Relaxed structures: P63/mmc Cd(0001) on I41md NbP(101)

8 cells of Cd(0001) on 3 of NbP(101), with [14-50] along [1-3-1]; the film is strained by −0.4% and −3.1% in the plane and +4.0% along its normal. The learned potential PET-MAD placed the film on the substrate, for up to three pairs of terminations. DFT then relaxed up to 6 Å on each side of the interface, with the rest of the substrate held and the rest of the film rigid, and the same atoms of each slab alone.

The interface (Cd40Nb24P24), relaxed in r2SCAN+rVV10:
88
Lattice="-5.0015 -5.9381 0 5.0015 -5.9381 0 0 0 40.32" pbc="T T F"
P -3.346 -4.17 7.35
P -0.012 -4.17 7.35
P 3.323 -4.17 7.35
Nb -3.331 -6.245 8.555
Nb 0.003 -6.245 8.555
Nb 3.337 -6.245 8.555
Nb 0 -9.576 9.199
Nb -1.667 -3.638 9.199
Nb 1.667 -3.638 9.199
P -1.666 -7.706 9.703
P 1.669 -7.706 9.703
P 0.001 -1.768 9.703
P -3.335 -4.957 10.587
P -0.001 -4.957 10.587
P 3.333 -4.957 10.587
Nb -3.333 -7.276 11.617
Nb 0.001 -7.276 11.617
Nb 3.336 -7.276 11.617
Nb 0.002 -10.465 12.429
Nb -1.665 -4.527 12.429
Nb 1.669 -4.527 12.429
P -1.667 -8.643 12.953
P 1.667 -8.643 12.953
P 0 -2.705 12.953
P -3.334 -5.908 13.753
P 0 -5.908 13.753
P 3.334 -5.908 13.753
Nb 0 -8.205 14.826
Nb -1.668 -2.267 14.824
Nb 1.663 -2.265 14.828
Nb 0.006 -11.428 15.618
Nb -1.669 -5.482 15.623
Nb 1.656 -5.488 15.618
P -1.671 -9.599 16.121
P 1.68 -9.588 16.154
P -0.016 -3.649 16.159
P -3.315 -6.859 16.983
P -0.029 -6.862 16.98
P 3.331 -6.864 16.957
Nb -0.009 -9.168 17.951
Nb -1.675 -3.207 18.034
Nb 1.668 -3.226 17.962
Nb 1.668 -6.359 18.698
Nb -0.013 -0.423 18.709
Nb -1.671 -6.412 18.796
P -3.372 -4.602 19.321
P 0.025 -4.595 19.326
P 3.329 -4.537 19.318
Cd 0.476 -8.179 20.693
Cd 1.042 -2.338 20.741
Cd 3.257 -7.282 21.016
Cd -1.767 -4.183 21.495
Cd -4.374 -5.621 21.811
Cd 0.886 -5.538 21.836
Cd -1.697 -9.845 21.882
Cd -1.707 -7 22.213
Cd -0.923 -2.412 23.733
Cd 1.566 -9.916 24.101
Cd 1.519 -3.953 24.318
Cd 1.594 -7.012 24.584
Cd 4.031 -5.498 24.575
Cd -0.905 -8.475 24.696
Cd -3.489 -6.978 24.667
Cd -0.949 -5.364 24.694
Cd 0.628 -8.466 27.379
Cd -1.873 -6.981 27.379
Cd 3.129 -6.981 27.379
Cd -4.374 -5.496 27.379
Cd 0.628 -5.496 27.379
Cd -1.873 -4.012 27.379
Cd 3.129 -4.012 27.379
Cd 0.628 -2.527 27.379
Cd 1.486 -9.943 30.213
Cd -1.015 -8.459 30.213
Cd -3.516 -6.974 30.213
Cd 1.486 -6.974 30.213
Cd -1.015 -5.49 30.213
Cd 3.987 -5.49 30.213
Cd 1.486 -4.005 30.213
Cd -1.015 -2.521 30.213
Cd 0.601 -8.457 33.101
Cd -1.9 -6.973 33.101
Cd 3.101 -6.973 33.101
Cd -4.401 -5.488 33.101
Cd 0.601 -5.488 33.101
Cd -1.9 -4.004 33.101
Cd 3.101 -4.004 33.101
Cd 0.601 -2.519 33.101

The strained slab of P63/mmc Cd(0001) alone (Cd40), relaxed in r2SCAN+rVV10:
40
Lattice="-5.0015 -5.9381 0 5.0015 -5.9381 0 0 0 25.6" pbc="T T F"
Cd 0.528 -8.483 7.095
Cd -1.973 -6.993 7.113
Cd 3.027 -6.995 7.1
Cd -4.475 -5.513 7.077
Cd 0.527 -5.513 7.091
Cd -1.972 -4.025 7.08
Cd 3.028 -4.024 7.091
Cd 0.529 -2.54 7.112
Cd 1.439 -9.967 9.964
Cd -1.06 -8.482 9.983
Cd -3.564 -6.996 9.979
Cd 1.44 -6.997 9.976
Cd -1.062 -5.512 9.977
Cd 3.94 -5.512 9.975
Cd 1.44 -4.029 9.975
Cd -1.062 -2.546 9.979
Cd 0.578 -8.488 12.8
Cd -1.923 -7.004 12.8
Cd 3.079 -7.004 12.8
Cd -4.423 -5.519 12.8
Cd 0.578 -5.519 12.8
Cd -1.923 -4.035 12.8
Cd 3.079 -4.035 12.8
Cd 0.578 -2.55 12.8
Cd 1.436 -9.966 15.634
Cd -1.064 -8.481 15.634
Cd -3.565 -6.997 15.634
Cd 1.436 -6.997 15.634
Cd -1.064 -5.512 15.634
Cd 3.937 -5.512 15.634
Cd 1.436 -4.028 15.634
Cd -1.064 -2.543 15.634
Cd 0.551 -8.48 18.523
Cd -1.95 -6.995 18.523
Cd 3.052 -6.995 18.523
Cd -4.45 -5.511 18.523
Cd 0.551 -5.511 18.523
Cd -1.95 -4.026 18.523
Cd 3.052 -4.026 18.523
Cd 0.551 -2.542 18.523

The interface (Cd40Nb24P24), relaxed in r2SCAN+rVV10:
88
Lattice="-5.0015 -5.9381 0 5.0015 -5.9381 0 0 0 38.4" pbc="T T F"
Nb -3.335 -6.092 6.657
Nb 0 -6.092 6.657
Nb 3.334 -6.092 6.657
Nb 0.003 -9.603 7.346
Nb -1.664 -3.665 7.346
Nb 1.67 -3.665 7.346
P -1.666 -7.694 7.612
P 1.668 -7.694 7.612
P 0.001 -1.756 7.612
P -3.333 -4.901 8.704
P 0.001 -4.901 8.704
P 3.335 -4.901 8.704
Nb -3.333 -7.252 9.607
Nb 0.001 -7.252 9.607
Nb 3.336 -7.252 9.607
Nb 0.002 -10.429 10.505
Nb -1.665 -4.49 10.505
Nb 1.669 -4.49 10.505
P -1.668 -8.581 10.981
P 1.667 -8.581 10.981
P 0 -2.643 10.981
P -3.334 -5.908 11.792
P 0 -5.908 11.792
P 3.334 -5.908 11.792
Nb 0 -8.206 12.857
Nb -1.667 -2.268 12.857
Nb 1.667 -2.268 12.857
Nb 0.005 -11.421 13.672
Nb -1.666 -5.481 13.671
Nb 1.663 -5.482 13.672
P -1.666 -9.592 14.177
P 1.668 -9.584 14.185
P -0.001 -3.645 14.186
P -3.324 -6.855 15.003
P -0.009 -6.855 15.005
P 3.333 -6.856 14.988
Nb -0.004 -9.139 16.061
Nb -1.669 -3.207 16.072
Nb 1.675 -3.204 16.054
Nb -1.668 -6.451 16.909
Nb 1.667 -6.409 16.873
Nb -0.004 -0.469 16.867
P -3.358 -4.6 17.319
P 0.021 -4.594 17.322
P 3.337 -4.538 17.402
P 3.338 -7.756 18.136
P 0.078 -7.859 18.184
P 1.575 -1.926 18.175
Cd -1.716 -4.134 19.562
Cd 0.842 -5.63 19.855
Cd -4.208 -5.639 19.959
Cd 3.32 -4.24 20.036
Cd -1.692 -7.135 20.219
Cd 0.82 -8.731 20.686
Cd 3.316 -7.147 20.686
Cd 0.825 -2.819 20.652
Cd -0.72 -5.452 22.497
Cd -3.202 -6.999 22.94
Cd 4.285 -5.512 23.094
Cd 1.704 -7.017 23.185
Cd -0.767 -8.481 23.331
Cd -3.188 -4.104 23.336
Cd -0.724 -2.571 23.343
Cd 1.759 -4.088 23.377
Cd 0.868 -8.554 26.074
Cd -1.633 -7.069 26.074
Cd 3.369 -7.069 26.074
Cd -4.133 -5.585 26.074
Cd 0.868 -5.585 26.074
Cd -1.633 -4.1 26.074
Cd 3.369 -4.1 26.074
Cd 0.868 -2.615 26.074
Cd -0.775 -8.547 28.908
Cd -3.275 -7.062 28.908
Cd 1.726 -7.062 28.908
Cd -0.775 -5.578 28.908
Cd 4.227 -5.578 28.908
Cd -3.275 -4.093 28.908
Cd 1.726 -4.093 28.908
Cd -0.775 -2.609 28.908
Cd 0.841 -8.546 31.796
Cd -1.66 -7.061 31.796
Cd 3.342 -7.061 31.796
Cd -4.161 -5.576 31.796
Cd 0.841 -5.576 31.796
Cd -1.66 -4.092 31.796
Cd 3.342 -4.092 31.796
Cd 0.841 -2.607 31.796
